Relaxed point defects in Ag2HgSnS4 (Pmn21)

Each is one defect in a periodic cell, named by the atoms that it adds and removes. Nearby atoms may have rearranged, and its site needn't be the most stable one. Unless it was free, the lattice is the bulk crystal's, which may come from another functional.

One interstitial N atom (Ag12Hg6NS24Sn6, atomic moments summing to 0.7 μB), loosely relaxed in r2SCAN+rVV10:
49
Lattice="0 7.174 -6.7723 8.0028 0 -6.7723 -8.0028 -7.174 -6.7723" pbc="T T T"
Ag -1.732 -1.294 -16.934
S 2.008 1.004 -16.125
S -1.899 1.113 -16.053
S 0.053 -2.615 -15.812
Ag 1.946 1.223 -13.645
Sn -3.957 -2.415 -13.468
Ag -2.061 1.143 -13.54
Sn 3.963 4.792 -13.478
Hg 0.053 -2.738 -12.941
S 0.006 -5.262 -12.723
S -5.918 -1.243 -12.68
S 2.068 -1.16 -12.717
S 3.913 2.531 -12.675
S 5.935 5.914 -12.66
S -2.032 -1.21 -12.649
S -0.038 2.305 -12.506
N 0.173 -3.095 -10.382
Sn 0.058 -5.14 -10.319
Ag -6.027 -1.497 -10.197
Ag -2.095 -0.901 -10.161
Ag 2.208 -0.836 -10.239
Ag 2.039 5.879 -10.248
Hg -3.94 -4.693 -10.096
Sn 0.002 2.505 -10.094
Hg -4.113 2.573 -10.109
Hg 4.076 2.684 -10.114
S -6.009 -6.036 -9.409
S 6.044 1.177 -9.438
S 0.05 -1.956 -9.26
S 0.002 4.765 -9.281
S -1.957 1.402 -9.218
S 1.976 1.414 -9.228
S -3.882 -2.339 -9.126
S 3.939 -2.264 -9.127
S 4.092 4.993 -9.101
Ag 5.87 1.01 -6.978
Ag -5.818 -6.082 -6.939
Hg -0.001 -2.575 -6.782
Sn -3.992 -2.385 -6.711
Ag -2.092 1.228 -6.71
Ag 2.089 1.292 -6.72
Hg 0.012 4.59 -6.71
S 2.045 -1.137 -5.95
S -4 -4.645 -5.9
S -2.061 -1.178 -5.934
S 4.135 2.503 -5.897
S -0.005 2.275 -5.71
Ag -2.005 -1.258 -3.443
Sn 0.033 2.41 -3.288

One interstitial Ni atom (Ag12Hg6NiS24Sn6, charge +2), loosely relaxed in r2SCAN+rVV10:
49
Lattice="0 7.174 -6.7723 8.0028 0 -6.7723 -8.0028 -7.174 -6.7723" pbc="T T T"
Ag -1.99 -1.141 -16.734
S 0 -2.51 -16.064
S 1.886 1.106 -16.144
S -1.962 1.239 -15.971
Ag 2.091 1.18 -13.659
Hg 0.461 -2.694 -13.602
Sn -4.009 -2.652 -13.528
Ag -1.806 1.516 -13.484
Sn 3.907 4.81 -13.359
Ni -4.03 0.409 -12.825
S 2.161 -1.154 -12.651
S -5.632 -0.998 -12.703
S -2.411 -0.984 -12.685
S 4.069 2.492 -12.716
S 0.211 2.39 -12.45
S 5.885 5.958 -12.508
S -0.349 -4.754 -12.447
Ag -6.051 -1.339 -10.314
Ag -1.901 -1.264 -10.297
Ag 2.004 -1.283 -10.169
Hg 3.945 2.448 -10.179
Hg -4.073 -4.65 -9.978
Sn -0.032 -4.744 -10.03
Sn 0.012 2.378 -10.043
Ag 1.99 5.997 -9.985
Hg -4.016 2.503 -9.652
S -1.908 1.12 -9.284
S 1.94 1.115 -9.328
S 6.029 1.143 -9.34
S -0.009 -2.476 -9.246
S 0.015 4.626 -9.152
S -6.097 -5.973 -9.112
S -3.974 -2.247 -9.142
S 4.008 4.756 -9.138
S 4.021 -2.251 -9.01
Ag 5.865 1.006 -6.897
Ag 2.162 1.094 -6.89
Ag -1.874 1.234 -6.771
Sn -3.91 -2.377 -6.738
Hg 0.005 -2.435 -6.679
Hg -0.545 4.309 -6.722
Ag -6.214 -5.55 -6.616
S -2.045 -1.15 -5.857
S 4.025 2.355 -5.775
S -3.998 -4.639 -5.663
S 2.018 -1.152 -5.736
S 0.205 2.207 -5.672
Ag -1.909 -1.269 -3.373
Sn -0.02 2.347 -3.269

One interstitial Ni atom (Ag12Hg6NiS24Sn6, charge +4, atomic moments summing to 1.8 μB), loosely relaxed in r2SCAN+rVV10:
49
Lattice="0 7.174 -6.7723 8.0028 0 -6.7723 -8.0028 -7.174 -6.7723" pbc="T T T"
Ag -2.004 -1.249 -17.08
S 0.203 -2.562 -16.403
S 2.02 0.89 -15.885
S -1.973 1.036 -15.944
Hg -0.783 -2.092 -14.307
Sn 3.999 4.792 -13.512
Sn -4.179 -2.426 -13.443
Ag -2.115 1.192 -13.415
Ag 1.969 1.186 -13.38
S 5.923 6.077 -12.777
S 1.942 -1.314 -12.667
S -6.079 -1.192 -12.675
S 4.001 2.519 -12.674
S -2.188 -1.232 -12.566
S -0.079 2.359 -12.533
S 0.108 -4.64 -12.299
Ni 0.407 -2.512 -11.622
Ag -5.571 -1.347 -10.268
Ag 1.967 5.834 -10.236
Ag 2.282 -1.027 -10.13
Sn -0.031 2.374 -10.099
Hg 4.021 2.602 -10.125
Hg -4.114 -4.835 -10.008
Ag -1.693 -1.392 -9.994
Sn 0.062 -5.117 -9.898
Hg -4.061 2.326 -9.934
S 0.307 -2.723 -9.376
S -1.903 1.046 -9.339
S 1.967 1.255 -9.306
S -0.002 4.639 -9.255
S -6.142 -6.135 -9.248
S 4.098 -2.433 -9.164
S 6.008 1.201 -9.233
S -3.769 -2.494 -9.054
S 4.009 4.919 -9.094
Ag -2.094 1.188 -6.855
Ag -6.118 -5.917 -6.75
Ag 2.123 1.355 -6.836
Ag 6.176 1.438 -6.73
Sn -4.043 -2.518 -6.646
Hg -0.142 4.554 -6.648
Hg -0.026 -2.337 -6.307
S 2.097 -1.087 -5.956
S -4.102 -4.779 -5.79
S -2.187 -1.163 -5.845
S -0.025 2.172 -5.802
S 4.061 2.485 -5.821
Sn -0.034 2.238 -3.381
Ag -1.939 -1.192 -3.314

One interstitial Ni atom (Ag12Hg6NiS24Sn6), relaxed in r2SCAN+rVV10:
49
Lattice="0 7.174 -6.7723 8.0028 0 -6.7723 -8.0028 -7.174 -6.7723" pbc="T T T"
Ag -1.813 -1.114 -16.85
S 0.116 -2.535 -16.103
S -1.842 1.275 -16.08
S 1.852 0.988 -15.98
Ag -2.109 1.147 -13.594
Hg 0.001 -2.539 -13.532
Sn -4.023 -2.414 -13.513
Ag 2.091 1.255 -13.483
Sn 3.991 4.852 -13.392
S -6.007 -1.209 -12.833
S -2.093 -1.216 -12.7
S 2.017 -1.175 -12.703
S -0.256 -4.882 -12.612
S 4.044 2.568 -12.646
S 5.956 5.992 -12.599
S -0.051 2.21 -12.492
Ni -5.439 1.768 -11.049
Ag -5.9 -1.206 -10.373
Sn 0.127 -4.737 -10.2
Ag 2.015 -1.31 -10.206
Ag -2.015 -1.232 -10.21
Ag 1.998 5.908 -10.16
Hg -3.931 -4.675 -10.069
Sn 0.148 2.346 -10.086
Hg 4.106 2.563 -10.053
Hg -3.579 2.657 -9.68
S -6.015 -6.028 -9.315
S -0.007 -2.493 -9.302
S 2.091 1.131 -9.347
S 6.122 1.134 -9.344
S -1.702 1.084 -9.177
S 0.042 4.589 -9.242
S 4.097 4.917 -9.152
S -4.009 -2.323 -9.105
S 4.089 -2.125 -9.025
Ag 5.747 1.097 -6.881
Ag 2.001 1.175 -6.856
Ag -6.18 -5.924 -6.822
Hg 0.011 -2.649 -6.758
Sn -4.099 -2.488 -6.692
Ag -2.103 1.048 -6.666
Hg -0.075 4.535 -6.649
S -2.102 -1.342 -5.935
S 1.987 -1.192 -5.893
S 3.924 2.523 -5.883
S -4.09 -4.766 -5.834
S -0.029 2.198 -5.728
Ag -1.829 -1.249 -3.475
Sn 0.058 2.365 -3.318

One interstitial Ni atom (Ag12Hg6NiS24Sn6, charge +1, atomic moments summing to 0.9 μB), loosely relaxed in r2SCAN+rVV10:
49
Lattice="0 7.174 -6.7723 8.0028 0 -6.7723 -8.0028 -7.174 -6.7723" pbc="T T T"
Ag -1.868 -1.185 -16.902
S 0.11 -2.516 -16.109
S -1.91 1.206 -16.068
S 1.912 1.167 -15.938
Hg -0.044 -2.582 -13.556
Ag -2.111 1.117 -13.583
Sn -4.016 -2.43 -13.513
Ag 2.08 1.237 -13.372
Sn 3.983 4.837 -13.406
S -5.986 -1.206 -12.799
S -2.081 -1.244 -12.691
S 1.983 -1.201 -12.721
S 4.067 2.55 -12.668
S -0.078 -4.933 -12.56
S 5.948 5.997 -12.644
S -0.072 2.221 -12.497
Ni -5.443 1.635 -11.122
Ag -5.979 -1.059 -10.334
Ag -2.038 -1.328 -10.205
Ag 1.953 -1.263 -10.239
Ag 1.977 5.89 -10.175
Hg -3.961 -4.656 -10.097
Sn 0.006 -4.743 -10.13
Sn 0.131 2.342 -10.091
Hg 4.095 2.548 -10.068
Hg -3.475 2.686 -9.662
S -6.02 -6.037 -9.344
S -0.007 -2.504 -9.276
S 2.069 1.136 -9.337
S 6.126 1.162 -9.33
S 0.006 4.589 -9.259
S -1.736 1.026 -9.23
S -4.077 -2.32 -9.114
S 4.002 -2.18 -9.073
S 4.061 4.899 -9.148
Ag -5.995 -5.941 -6.875
Ag 5.874 1.153 -6.851
Ag 2.031 1.188 -6.843
Hg 0.003 -2.616 -6.704
Sn -4.094 -2.432 -6.705
Ag -2.055 1.063 -6.694
Hg -0.08 4.552 -6.677
S -2.107 -1.314 -5.915
S 1.998 -1.184 -5.903
S 3.981 2.503 -5.893
S -4.003 -4.703 -5.764
S 0.001 2.218 -5.742
Ag -1.887 -1.222 -3.432
Sn 0.057 2.381 -3.336

One interstitial Ni atom (Ag12Hg6NiS24Sn6, charge +3, atomic moments summing to 2.6 μB), loosely relaxed in r2SCAN+rVV10:
49
Lattice="0 7.174 -6.7723 8.0028 0 -6.7723 -8.0028 -7.174 -6.7723" pbc="T T T"
Ag -1.915 -1.259 -17.056
S 0.262 -2.556 -16.383
S -1.943 1.074 -15.978
S 2.033 0.964 -15.882
Hg -0.732 -2.09 -14.286
Sn -4.158 -2.41 -13.459
Ag -2.115 1.262 -13.473
Sn 4.001 4.796 -13.481
Ag 1.982 1.201 -13.368
S 5.919 6.098 -12.758
S 1.929 -1.298 -12.661
S -6.062 -1.17 -12.719
S -3.887 -4.654 -12.593
S -2.172 -1.182 -12.573
S 4.014 2.525 -12.646
S -0.072 2.356 -12.512
S 0.102 -4.593 -12.309
Ni 0.33 -2.439 -11.611
Ag -5.576 -1.242 -10.298
Ag 2.014 5.832 -10.219
Ag 2.306 -1.07 -10.084
Sn -0.023 2.351 -10.075
Hg 4.035 2.565 -10.093
Hg -4.078 -4.765 -10.019
Ag -1.757 -1.437 -10.049
Sn 0.085 -5.051 -9.898
Hg -3.991 2.382 -9.943
S -6.084 -6.123 -9.27
S 0.297 -2.661 -9.349
S -1.894 1.02 -9.335
S 1.977 1.231 -9.299
S 6.067 1.199 -9.227
S 0.036 4.603 -9.233
S 4.14 -2.409 -9.13
S 4.08 4.905 -9.091
S -3.833 -2.437 -9.031
Ag -2.083 1.21 -6.854
Ag -6.172 -5.888 -6.781
Ag 2.15 1.377 -6.82
Ag 6.213 1.44 -6.735
Sn -4.057 -2.513 -6.615
Hg -0.159 4.561 -6.632
Hg -0.001 -2.339 -6.258
S 2.101 -1.064 -5.958
S -4.12 -4.774 -5.786
S -2.199 -1.161 -5.849
S 0.003 2.177 -5.799
Sn 0.014 2.246 -3.386
Ag -1.857 -1.198 -3.336

One interstitial Co atom (Ag12CoHg6S24Sn6, charge +3, atomic moments summing to 2 μB), loosely relaxed in r2SCAN+rVV10:
49
Lattice="0 7.174 -6.7723 8.0028 0 -6.7723 -8.0028 -7.174 -6.7723" pbc="T T T"
Ag -1.945 -1.182 -16.964
S 2.142 1.079 -16.368
S -0.092 -2.57 -15.957
S -1.838 1.147 -15.989
Ag 2.17 1.252 -13.844
Ag -1.944 1.29 -13.53
Hg 0.442 -2.782 -13.45
Sn -4.207 -2.342 -13.4
Sn 3.901 4.799 -13.444
S 2.059 -1.071 -12.73
S 4.015 2.529 -12.658
S 5.861 5.993 -12.658
S -6.2 -1.113 -12.632
S -0.319 -4.911 -12.523
S -3.942 -4.565 -12.542
S 0.13 2.214 -12.534
S -2.797 -0.743 -12.226
Co -4.746 0.384 -11.613
Ag 2.011 -1.178 -10.234
Ag 2.095 5.943 -10.24
Sn 0.072 -4.863 -10.13
Ag -6.055 -1.56 -10.122
Sn 0.154 2.368 -10.107
Hg 4.043 2.633 -10.064
Hg -3.924 -4.684 -9.961
Ag -1.712 -1.298 -10.039
Hg -3.597 2.684 -9.896
S 6.069 1.156 -9.41
S -6.009 -6.015 -9.309
S 0.19 -2.622 -9.269
S 2.073 1.157 -9.294
S 0.123 4.63 -9.259
S -1.751 1.144 -9.212
S -3.898 -2.293 -9.072
S 4.032 -2.191 -9.101
S 4.058 4.951 -9.029
Ag 5.699 1.096 -6.975
Ag -6.274 -5.802 -6.894
Ag 2.254 1.255 -6.832
Hg -0.448 4.383 -6.802
Hg -0.009 -2.604 -6.668
Sn -3.989 -2.357 -6.663
Ag -1.977 1.214 -6.672
S -2.03 -1.221 -5.877
S 1.983 -1.127 -5.936
S -4.078 -4.653 -5.802
S 0.15 2.226 -5.734
Ag -1.836 -1.27 -3.383
Sn 0.036 2.365 -3.313

One interstitial Co atom (Ag12CoHg6S24Sn6, charge +1, atomic moments summing to 1.9 μB), loosely relaxed in r2SCAN+rVV10:
49
Lattice="0 7.174 -6.7723 8.0028 0 -6.7723 -8.0028 -7.174 -6.7723" pbc="T T T"
Ag -1.95 -1.195 -17.002
S -0.045 -2.576 -16.046
S 1.871 1.121 -15.986
S -1.979 1.163 -16.033
Hg -0.093 -3.247 -13.676
Ag -2.093 1.226 -13.564
Ag 1.872 1.295 -13.508
Sn 3.966 4.776 -13.474
Sn -3.958 -2.377 -13.422
S -5.911 -1.164 -12.674
S 5.895 5.993 -12.702
S -3.837 -4.623 -12.596
S -2.042 -1.119 -12.556
S 1.94 -1.11 -12.641
S 3.874 2.551 -12.606
S 0.07 -5.413 -12.468
S -0.117 2.424 -12.48
Co -0.021 -1.548 -11.69
Ag 1.985 5.895 -10.257
Ag -6.078 -1.227 -10.201
Sn -0.038 -4.861 -10.112
Ag 2.169 -1.076 -10.076
Sn -0.042 2.425 -10.051
Hg -4.028 -4.655 -10.024
Ag -2.129 -1.191 -9.951
Hg -4.126 2.463 -9.979
Hg 3.984 2.655 -10.035
S 0.024 -2.53 -9.565
S -6.094 -6.036 -9.376
S 6.01 1.175 -9.422
S -1.97 1.223 -9.251
S 1.93 1.274 -9.264
S 0.005 4.692 -9.257
S 4.057 -2.329 -9.109
S 4.029 4.978 -9.066
S -4.127 -2.317 -9.036
Ag 5.938 1.184 -6.964
Ag -5.734 -5.979 -6.927
Ag -2.123 1.392 -6.765
Ag 2.159 1.417 -6.779
Hg 0.007 4.712 -6.665
Sn -4.107 -2.378 -6.618
Hg -0.047 -2.307 -6.266
S -2.191 -1.036 -5.959
S 2.076 -1.037 -5.99
S -3.998 -4.609 -5.777
S 0.01 2.308 -5.802
Ag -1.937 -1.25 -3.466
Sn -0.024 2.351 -3.403

One interstitial Co atom (Ag12CoHg6S24Sn6, charge -1, atomic moments summing to 1.9 μB), loosely relaxed in r2SCAN+rVV10:
49
Lattice="0 7.174 -6.7723 8.0028 0 -6.7723 -8.0028 -7.174 -6.7723" pbc="T T T"
Ag -1.891 -1.04 -16.899
S 1.906 1.187 -16.083
S -2.067 1.326 -16.06
S -0.202 -2.632 -15.874
Sn -3.986 -2.457 -13.588
Ag 1.951 1.159 -13.619
Ag -1.938 1.45 -13.601
Sn 3.995 4.783 -13.404
Hg 0.062 -2.383 -13.157
S 2.191 -1.195 -12.776
S -5.853 -1.168 -12.712
S -2.14 -1.161 -12.715
S 3.959 2.499 -12.691
S 5.969 5.946 -12.63
S -0.102 -4.854 -12.469
S 0.081 2.4 -12.455
S -3.991 1.535 -12.177
Co -4.024 -0.448 -11.145
Ag 2.023 -1.217 -10.314
Hg -4.045 -4.347 -10.22
Hg -3.975 2.947 -10.237
Ag 1.988 6.047 -10.153
Hg 4.049 2.499 -10.116
Sn -0.025 -4.804 -10.047
Ag -6.448 -1.227 -10.046
Ag -1.604 -1.085 -10.037
Sn 0.05 2.421 -10.042
S -4.001 -1.984 -9.443
S 6.078 1.079 -9.353
S -5.982 -5.895 -9.291
S 1.995 1.166 -9.323
S 0.158 -2.559 -9.197
S -1.883 1.285 -9.23
S 0.076 4.673 -9.184
S 4.037 4.883 -9.222
S 4.074 -2.114 -9.049
Sn -4.077 -2.846 -6.963
Ag 5.993 1.095 -6.862
Ag -6.041 -5.655 -6.839
Ag 1.959 1.249 -6.831
Ag -2.105 1.092 -6.749
Hg -0.117 -2.364 -6.56
Hg 0.107 4.6 -6.568
S -2.275 -1.276 -5.991
S 4.021 2.466 -5.993
S 2.066 -1.13 -5.893
S -0.074 2.223 -5.7
Ag -1.791 -1.303 -3.56
Sn -0.002 2.359 -3.287

One interstitial Co atom (Ag12CoHg6S24Sn6, charge -3), relaxed in r2SCAN+rVV10:
49
Lattice="0 7.174 -6.7723 8.0028 0 -6.7723 -8.0028 -7.174 -6.7723" pbc="T T T"
Ag -2.004 -0.982 -16.971
Hg 3.425 2.225 -16.229
S -0.304 -2.754 -16.03
S 1.111 0.74 -15.726
Ag -2.015 1.215 -13.749
Ag 2.404 1.084 -13.571
Sn -4.397 -2.257 -13.534
Hg 0.177 -2.376 -13.372
Sn 4.081 4.844 -13.379
S -2.048 -1.289 -13.013
S 2.326 -1.325 -12.701
S 6.128 5.887 -12.718
S 0.168 2.181 -12.639
S 4.105 2.57 -12.553
S 0.136 -4.886 -12.49
S -3.622 2.246 -12.104
S -5.135 -0.404 -11.994
Co -3.537 0.363 -10.763
Ag -1.611 -1.533 -10.584
Ag -6.688 -1.458 -10.467
Hg -4.211 -3.81 -10.252
Ag 2.027 -1.179 -10.227
Sn -0.064 2.375 -10.246
Sn -0.264 -4.866 -10.106
Ag 1.842 6.035 -10.137
Hg 3.929 2.563 -9.91
S -2.417 -5.726 -9.459
S -6.034 -5.836 -9.354
S -1.795 0.908 -9.432
S -0.108 4.583 -9.365
S -3.945 -1.45 -9.343
S 5.92 0.999 -9.267
S 1.872 1.188 -9.28
S 0.103 -2.651 -9.242
S 3.964 4.981 -9.226
S 3.886 -2.484 -9.01
Sn -3.851 -2.821 -6.991
Ag -2.183 1.048 -6.957
Ag -5.625 -5.642 -6.912
Ag 6.096 1.168 -6.73
Ag 2.025 1.331 -6.717
Hg -0.037 -2.54 -6.559
Hg 0.756 4.658 -6.627
S -2.11 -1.276 -5.964
S 2.085 -1.139 -5.918
S 4.056 2.622 -5.942
S -0.171 2.128 -5.755
Ag -2.143 -1.403 -3.47
Sn -0.151 2.192 -3.372

One interstitial Co atom (Ag12CoHg6S24Sn6, charge -2, atomic moments summing to 1.1 μB), loosely relaxed in r2SCAN+rVV10:
49
Lattice="0 7.174 -6.7723 8.0028 0 -6.7723 -8.0028 -7.174 -6.7723" pbc="T T T"
Ag -2.021 -0.934 -16.987
Hg 3.408 2.368 -16.282
S -0.255 -2.691 -16.071
S 1.363 0.873 -15.852
Sn -4.324 -2.36 -13.541
Ag -2.092 1.057 -13.537
Ag 2.253 1.097 -13.496
Hg 0.227 -2.554 -13.441
Sn 4.083 4.837 -13.357
S -1.984 -1.417 -12.994
S 2.279 -1.321 -12.701
S 6.138 5.836 -12.691
S 0.066 2.23 -12.623
S 4.055 2.549 -12.583
S 0.078 -4.961 -12.454
S -5.102 -0.46 -12.14
S -3.795 2.298 -12.13
Co -3.535 0.387 -10.885
Ag -1.659 -1.514 -10.542
Ag -6.64 -1.423 -10.532
Hg -4.258 -3.95 -10.201
Ag 2.058 -1.191 -10.215
Sn -0.067 2.413 -10.223
Sn -0.26 -4.814 -10.061
Ag 1.89 6.016 -10.141
Hg 3.914 2.566 -9.963
S -6.041 -5.835 -9.357
S -3.963 -1.526 -9.371
S -1.888 1.01 -9.44
S -2.343 -5.737 -9.296
S 5.929 1.059 -9.258
S 1.851 1.189 -9.29
S -0.073 4.614 -9.334
S 0.104 -2.593 -9.227
S 4.002 4.968 -9.215
S 3.958 -2.44 -9.015
Sn -3.865 -2.706 -6.982
Ag -2.187 1.069 -6.955
Ag -5.722 -5.632 -6.935
Ag 6.065 1.073 -6.73
Ag 2.03 1.331 -6.74
Hg 0.827 4.551 -6.645
Hg -0.018 -2.489 -6.547
S -2.114 -1.232 -5.952
S 2.09 -1.127 -5.917
S 4.08 2.545 -5.885
S -0.175 2.118 -5.771
Ag -2.064 -1.33 -3.462
Sn -0.15 2.236 -3.388

One interstitial Co atom (Ag12CoHg6S24Sn6, atomic moments summing to 1.2 μB), relaxed in r2SCAN+rVV10:
49
Lattice="0 7.174 -6.7723 8.0028 0 -6.7723 -8.0028 -7.174 -6.7723" pbc="T T T"
Ag -1.936 -1.213 -17.033
S -0.04 -2.614 -16.095
S -1.992 1.145 -16.053
S 1.886 1.115 -15.967
Hg -0.162 -3.254 -13.651
Ag -2.093 1.239 -13.599
Ag 1.878 1.299 -13.494
Sn 3.988 4.777 -13.52
Sn -3.846 -2.319 -13.384
S -5.848 -1.162 -12.676
S 1.682 -1.094 -12.693
S 5.937 5.956 -12.743
S -3.811 -4.581 -12.569
S 3.864 2.568 -12.597
S -0.118 2.459 -12.503
S 0.077 -5.59 -12.444
S -2.047 -0.982 -12.417
Co -0.128 -1.738 -11.608
Ag 2.017 5.892 -10.281
Ag -6.071 -1.228 -10.205
Ag 2.157 -1.047 -10.168
Sn -0.032 -4.906 -10.146
Hg -4.125 2.425 -10.052
Sn -0.031 2.452 -10.08
Hg -4.022 -4.595 -9.981
Hg 4.013 2.681 -10.016
Ag -2.154 -1.191 -9.817
S 0.013 -2.6 -9.459
S -6.084 -6.041 -9.386
S 6.018 1.171 -9.416
S 1.939 1.294 -9.284
S 0.023 4.715 -9.272
S 4.013 -2.34 -9.16
S -1.946 1.262 -9.229
S -4.166 -2.299 -8.954
S 4.059 4.997 -9.04
Ag -5.727 -5.954 -6.924
Ag 5.919 1.167 -6.942
Ag 2.208 1.429 -6.796
Ag -2.145 1.381 -6.733
Hg 0.099 4.696 -6.668
Sn -4.227 -2.279 -6.505
Hg -0.037 -2.29 -6.454
S -2.17 -1.041 -5.967
S 2.111 -1.035 -6.011
S -3.973 -4.575 -5.81
S 0.027 2.276 -5.832
Ag -1.952 -1.261 -3.474
Sn -0.015 2.333 -3.429

One interstitial Co atom (Ag12CoHg6S24Sn6, charge +2, atomic moments summing to 2.8 μB), loosely relaxed in r2SCAN+rVV10:
49
Lattice="0 7.174 -6.7723 8.0028 0 -6.7723 -8.0028 -7.174 -6.7723" pbc="T T T"
Ag -1.91 -1.175 -16.968
S 2.172 1.089 -16.361
S -1.833 1.156 -16.002
S -0.099 -2.571 -15.928
Ag 2.156 1.268 -13.833
Ag -1.944 1.233 -13.552
Hg 0.393 -2.764 -13.406
Sn -4.215 -2.356 -13.415
Sn 3.885 4.812 -13.44
S -6.216 -1.154 -12.655
S 2.049 -1.067 -12.735
S 4.005 2.549 -12.659
S 5.834 6.021 -12.654
S -3.955 -4.576 -12.552
S -0.3 -4.929 -12.503
S 0.112 2.178 -12.512
S -2.796 -0.775 -12.239
Co -4.759 0.386 -11.62
Ag 2.005 -1.172 -10.241
Ag 2.099 5.944 -10.225
Sn 0.103 -4.868 -10.108
Ag -6.057 -1.585 -10.131
Ag -1.622 -1.328 -10.105
Sn 0.167 2.341 -10.087
Hg 4.064 2.632 -10.063
Hg -3.882 -4.632 -9.975
Hg -3.526 2.728 -9.883
S 6.08 1.139 -9.421
S -5.99 -5.984 -9.329
S 2.096 1.168 -9.278
S 0.115 4.613 -9.27
S 0.215 -2.646 -9.219
S -1.746 1.112 -9.228
S -3.885 -2.248 -9.081
S 4.03 -2.174 -9.091
S 4.069 4.952 -9.042
Ag 5.691 1.121 -6.994
Ag -6.27 -5.777 -6.912
Ag 2.184 1.259 -6.794
Hg -0.447 4.442 -6.81
Sn -4.021 -2.374 -6.681
Ag -2.015 1.193 -6.686
Hg -0.028 -2.636 -6.612
S -2.062 -1.232 -5.899
S 1.955 -1.134 -5.928
S -4.046 -4.647 -5.777
S 0.088 2.259 -5.727
Ag -1.83 -1.284 -3.41
Sn 0.033 2.374 -3.313

One interstitial Co atom (Ag12CoHg6S24Sn6, charge +4, atomic moments summing to 1.2 μB), loosely relaxed in r2SCAN+rVV10:
49
Lattice="0 7.174 -6.7723 8.0028 0 -6.7723 -8.0028 -7.174 -6.7723" pbc="T T T"
Ag -1.973 -1.136 -16.919
S 2.149 1.069 -16.357
S -0.098 -2.571 -15.984
S -1.828 1.174 -15.971
Ag 2.183 1.244 -13.831
Hg 0.443 -2.759 -13.498
Ag -1.941 1.244 -13.506
Sn -4.199 -2.342 -13.411
Sn 3.917 4.812 -13.439
S 2.06 -1.067 -12.715
S 4.033 2.53 -12.68
S -3.961 -4.578 -12.563
S -6.196 -1.128 -12.65
S 0.128 2.213 -12.554
S 5.878 6 -12.629
S -0.294 -4.89 -12.529
S -2.775 -0.753 -12.229
Co -4.743 0.382 -11.634
Ag 1.987 -1.163 -10.214
Ag 2.075 5.94 -10.205
Sn 0.098 -4.859 -10.136
Ag -6.064 -1.552 -10.133
Sn 0.139 2.364 -10.12
Hg 4.047 2.603 -10.101
Hg -3.913 -4.679 -9.978
Ag -1.737 -1.306 -10.018
Hg -3.601 2.683 -9.903
S 6.077 1.173 -9.373
S -5.999 -6.014 -9.327
S 0.183 -2.609 -9.265
S 2.07 1.167 -9.286
S 0.104 4.636 -9.269
S -1.768 1.135 -9.224
S -3.908 -2.291 -9.07
S 4.018 -2.193 -9.104
S 4.058 4.923 -9.049
Ag -6.274 -5.812 -6.914
Ag 5.735 1.088 -6.927
Ag 2.224 1.25 -6.82
Hg -0.405 4.424 -6.798
Hg 0.023 -2.597 -6.666
Sn -3.988 -2.355 -6.656
Ag -1.995 1.143 -6.681
S 1.996 -1.123 -5.913
S -4.082 -4.654 -5.815
S -2.02 -1.243 -5.847
S 0.105 2.223 -5.764
Ag -1.869 -1.228 -3.34
Sn 0.046 2.36 -3.341
